Relaxed structures: P4/nmm PrOCl(001) on P42/mnm SnO2(110)

5 cells of PrOCl(001) on 4 of SnO2(110), with [2-10] along [1-12]; the film is strained by +4.5% and −0.4% in the plane and −2.1% along its normal. The learned potential PET-MAD placed the film on the substrate, for up to three pairs of terminations. DFT then relaxed up to 6 Å on each side of the interface, with the rest of the substrate held and the rest of the film rigid, and the same atoms of each slab alone.

The interface (30 Cl, 126 O, 30 Pr and 48 Sn atoms), relaxed in r2SCAN+rVV10:
234
Lattice="6.4097 6.7203 0 -6.4097 6.7203 0 0 0 53.76" pbc="T T F"
O -0.001 0 7.112
O -3.206 6.721 7.112
O -0.001 6.721 7.112
O 3.204 6.721 7.112
O -1.602 2.111 8.285
O 1.602 2.111 8.285
O -1.603 4.6 8.282
O 1.602 4.6 8.282
Sn -4.808 6.716 8.277
Sn -1.603 6.716 8.277
Sn 1.602 6.716 8.277
Sn 4.807 6.716 8.277
O -1.602 8.831 8.285
O 1.602 8.831 8.285
O -1.603 11.32 8.282
O 1.602 11.32 8.282
Sn -0.001 3.356 8.547
Sn -3.206 10.076 8.547
Sn -0.001 10.076 8.547
Sn 3.204 10.076 8.547
O -3.203 6.716 9.725
O 0.001 6.716 9.725
O 3.206 6.716 9.725
O 0.001 13.437 9.725
O -0.001 3.359 10.54
O 3.204 3.359 10.54
O 0 10.08 10.54
O 3.204 10.08 10.54
O -4.807 5.403 11.819
O -1.602 5.403 11.819
O 1.602 5.403 11.819
O 4.807 5.403 11.819
Sn -3.205 6.718 11.771
Sn 0 6.718 11.771
Sn 3.205 6.718 11.771
O -4.807 8.033 11.818
O -1.602 8.033 11.818
O 1.602 8.033 11.818
O 4.807 8.033 11.818
Sn 0 13.438 11.771
Sn -1.603 3.358 11.86
Sn 1.602 3.358 11.86
Sn -1.603 10.078 11.86
Sn 1.602 10.078 11.86
O -3.205 3.36 13.117
O 0 3.36 13.117
O 3.205 3.36 13.117
O 0 10.08 13.117
O 0 0 13.865
O -3.205 6.72 13.865
O 0 6.72 13.865
O 3.205 6.72 13.865
O -1.602 2.054 15.171
O 1.602 2.054 15.171
Sn -3.205 3.36 15.171
Sn 0 3.36 15.171
Sn 3.205 3.36 15.171
O -1.602 4.666 15.171
O 1.602 4.666 15.171
Sn -4.807 6.72 15.171
Sn -1.602 6.72 15.171
Sn 1.602 6.72 15.171
Sn 4.807 6.72 15.171
O -1.602 8.774 15.171
O 1.602 8.774 15.171
Sn 0 10.08 15.171
O -1.602 11.386 15.171
O 1.602 11.386 15.171
O 0 0 16.477
O -3.205 6.72 16.477
O 0 6.72 16.477
O 3.205 6.72 16.477
O -3.205 3.36 17.225
O 0 3.36 17.225
O 3.205 3.36 17.225
O 0 10.08 17.225
Sn 0 0 18.531
Sn -1.602 3.36 18.531
Sn 1.602 3.36 18.531
O -4.807 5.414 18.531
O -1.602 5.414 18.531
O 1.602 5.414 18.531
O 4.807 5.414 18.531
Sn -3.205 6.72 18.531
Sn 0 6.72 18.531
Sn 3.205 6.72 18.531
O -4.807 8.026 18.531
O -1.602 8.026 18.531
O 1.602 8.026 18.531
O 4.807 8.026 18.531
Sn -1.602 10.08 18.531
Sn 1.602 10.08 18.531
O -3.205 3.36 19.837
O 0 3.36 19.837
O 3.205 3.36 19.837
O 0 10.08 19.837
O 0 0 20.585
O -3.205 6.72 20.585
O 0 6.72 20.585
O 3.205 6.72 20.585
Sn -4.793 6.72 21.833
Sn 4.793 6.721 21.833
O -1.603 2.051 21.88
O 1.601 2.052 21.884
Sn -3.204 3.36 21.946
Sn -0.007 3.362 21.917
Sn 3.204 3.36 21.888
O -1.603 4.674 21.885
O 1.601 4.673 21.895
Sn -1.599 6.719 21.888
Sn 1.599 6.722 21.888
O -1.602 8.768 21.897
O 1.603 8.767 21.888
Sn 0.007 10.079 21.917
O -1.602 11.388 21.883
O 1.603 11.389 21.879
O 0 0.001 23.092
O -3.224 6.681 23.189
O 0 6.721 23.21
O 3.224 6.761 23.189
O 3.205 3.361 23.92
O -3.205 3.361 23.999
O -0.031 3.366 23.968
O 0.03 10.079 23.968
Sn 0.001 0.001 25.044
O 4.86 5.43 25.167
O 1.63 5.469 25.234
Sn -3.239 6.735 25.218
Sn -0.001 6.722 25.25
Sn 3.238 6.709 25.219
O -4.859 8.015 25.164
O -1.631 7.976 25.231
Sn 1.631 3.389 25.283
Sn -1.631 10.056 25.283
Sn -1.576 3.381 25.418
O -4.863 5.457 25.41
O -1.638 5.464 25.419
O 1.636 7.978 25.414
O 4.864 7.985 25.411
Sn 1.575 10.062 25.417
O 3.205 3.364 26.568
O 0.137 3.564 26.579
O -0.137 9.878 26.581
O 3.203 10.076 26.595
Cl 3.659 6.134 27.766
Cl -3.657 7.323 27.762
Cl -0.001 6.725 27.868
Cl -1.319 2.467 28.535
Cl 1.315 11.005 28.527
Pr 1.214 4.024 29.226
Pr -1.218 9.443 29.223
Pr -2.587 5.306 29.512
Pr 2.584 8.16 29.507
Pr -0.001 0.013 29.57
O 3.203 3.373 30.31
O 1.888 6.048 30.458
O -1.89 7.42 30.459
O 0.738 2.036 30.563
O -0.588 4.712 30.572
O 0.586 8.755 30.568
O -0.74 11.43 30.562
O -4.463 6.117 30.735
O 4.459 7.349 30.734
O -3.208 3.373 30.752
Pr 3.759 5.339 31.712
Pr -0.001 6.734 31.705
Pr -3.761 8.128 31.713
Pr -1.224 2.69 31.769
Pr 1.22 10.776 31.769
Cl -0.001 0.013 33.055
Cl 1.281 4.045 33.055
Cl -2.565 5.389 33.055
Cl 2.563 8.078 33.055
Cl -1.283 9.422 33.055
Cl -1.284 2.703 34.779
Cl 3.844 5.391 34.779
Cl -0.002 6.735 34.779
Cl -3.848 8.079 34.779
Cl 1.28 10.767 34.779
Pr -0.003 0.014 36.088
Pr 1.279 4.046 36.088
Pr -2.567 5.391 36.088
Pr 2.561 8.079 36.088
Pr -1.285 9.423 36.088
O 0.638 2.03 37.236
O -3.208 3.374 37.236
O 1.92 6.062 37.236
O -1.926 7.406 37.236
O -0.644 11.439 37.236
O 3.202 3.374 37.255
O -0.644 4.718 37.255
O -4.49 6.062 37.255
O 4.484 7.406 37.255
O 0.638 8.75 37.255
Pr -1.285 2.703 38.402
Pr 3.843 5.391 38.402
Pr -0.003 6.735 38.402
Pr -3.849 8.079 38.402
Pr 1.279 10.767 38.402
Cl -0.001 0.013 39.713
Cl 1.281 4.045 39.713
Cl -2.565 5.389 39.713
Cl 2.563 8.078 39.713
Cl -1.283 9.422 39.713
Cl -1.284 2.703 41.438
Cl 3.844 5.391 41.438
Cl -0.002 6.735 41.438
Cl -3.848 8.079 41.438
Cl 1.28 10.767 41.438
Pr -0.004 0.015 42.795
Pr 1.278 4.047 42.795
Pr -2.568 5.391 42.795
Pr 2.56 8.079 42.795
Pr -1.286 9.423 42.795
O 0.64 2.034 43.971
O -3.206 3.379 43.971
O 3.206 3.376 43.983
O -0.64 4.72 43.983
O -4.486 6.064 43.983
O 1.922 6.067 43.971
O -1.924 7.411 43.971
O 4.488 7.408 43.983
O 0.642 8.752 43.983
O -0.642 11.443 43.971
Pr -1.286 2.706 45.166
Pr 3.842 5.394 45.166
Pr -0.003 6.738 45.166
Pr -3.849 8.082 45.166
Pr 1.278 10.77 45.166
Cl -0.003 0.018 46.567
Cl 1.279 4.051 46.567
Cl -2.567 5.395 46.567
Cl 2.561 8.083 46.567
Cl -1.285 9.427 46.567

The strained slab of P4/nmm PrOCl(001) alone (30 Cl, 30 O and 30 Pr atoms), relaxed in r2SCAN+rVV10:
90
Lattice="6.4097 6.7203 0 -6.4097 6.7203 0 0 0 32" pbc="T T F"
Cl -1.284 2.705 6.776
Cl 3.843 5.393 6.777
Cl -0.003 6.738 6.776
Cl -3.849 8.081 6.777
Cl 1.279 10.771 6.777
Pr -0.002 0.017 8.17
Pr 1.279 4.049 8.17
Pr -2.567 5.393 8.17
Pr 2.561 8.081 8.17
Pr -1.284 9.425 8.17
O 0.638 2.033 9.32
O -3.208 3.377 9.32
O 3.202 3.377 9.344
O -0.644 4.721 9.344
O -4.489 6.065 9.345
O 1.92 6.065 9.32
O -1.926 7.409 9.32
O 4.484 7.409 9.344
O 0.638 8.753 9.344
O -0.644 11.441 9.32
Pr -1.285 2.705 10.493
Pr 3.843 5.393 10.493
Pr -0.003 6.737 10.493
Pr -3.848 8.081 10.493
Pr 1.279 10.769 10.493
Cl -0.003 0.016 11.81
Cl 1.279 4.048 11.81
Cl -2.567 5.393 11.81
Cl 2.561 8.081 11.81
Cl -1.285 9.425 11.81
Cl -1.285 2.706 13.534
Cl 3.842 5.394 13.534
Cl -0.003 6.738 13.534
Cl -3.849 8.082 13.534
Cl 1.279 10.77 13.534
Pr -0.004 0.017 14.843
Pr 1.278 4.05 14.843
Pr -2.568 5.394 14.843
Pr 2.56 8.082 14.843
Pr -1.286 9.426 14.843
O 0.637 2.033 15.991
O -3.209 3.377 15.991
O 3.2 3.377 16.01
O -0.645 4.721 16.01
O -4.491 6.065 16.01
O 1.919 6.066 15.991
O -1.927 7.41 15.991
O 4.482 7.41 16.01
O 0.636 8.754 16.01
O -0.645 11.442 15.991
Pr -1.286 2.706 17.157
Pr 3.842 5.394 17.157
Pr -0.004 6.738 17.157
Pr -3.85 8.082 17.157
Pr 1.278 10.77 17.157
Cl -0.003 0.016 18.468
Cl 1.279 4.048 18.468
Cl -2.567 5.393 18.468
Cl 2.561 8.081 18.468
Cl -1.285 9.425 18.468
Cl -1.285 2.706 20.193
Cl 3.842 5.394 20.193
Cl -0.003 6.738 20.193
Cl -3.849 8.082 20.193
Cl 1.279 10.77 20.193
Pr -0.006 0.018 21.55
Pr 1.276 4.05 21.55
Pr -2.569 5.394 21.55
Pr 2.558 8.082 21.55
Pr -1.287 9.426 21.55
O 0.639 2.038 22.726
O -3.207 3.382 22.726
O 3.204 3.379 22.738
O -0.641 4.723 22.738
O -4.487 6.067 22.738
O 1.921 6.07 22.726
O -1.925 7.414 22.726
O 4.486 7.411 22.738
O 0.64 8.755 22.738
O -0.643 11.446 22.726
Pr -1.287 2.709 23.921
Pr 3.841 5.397 23.921
Pr -0.005 6.741 23.921
Pr -3.851 8.085 23.921
Pr 1.277 10.773 23.921
Cl -0.004 0.022 25.323
Cl 1.278 4.054 25.323
Cl -2.568 5.398 25.323
Cl 2.559 8.086 25.323
Cl -1.286 9.43 25.323
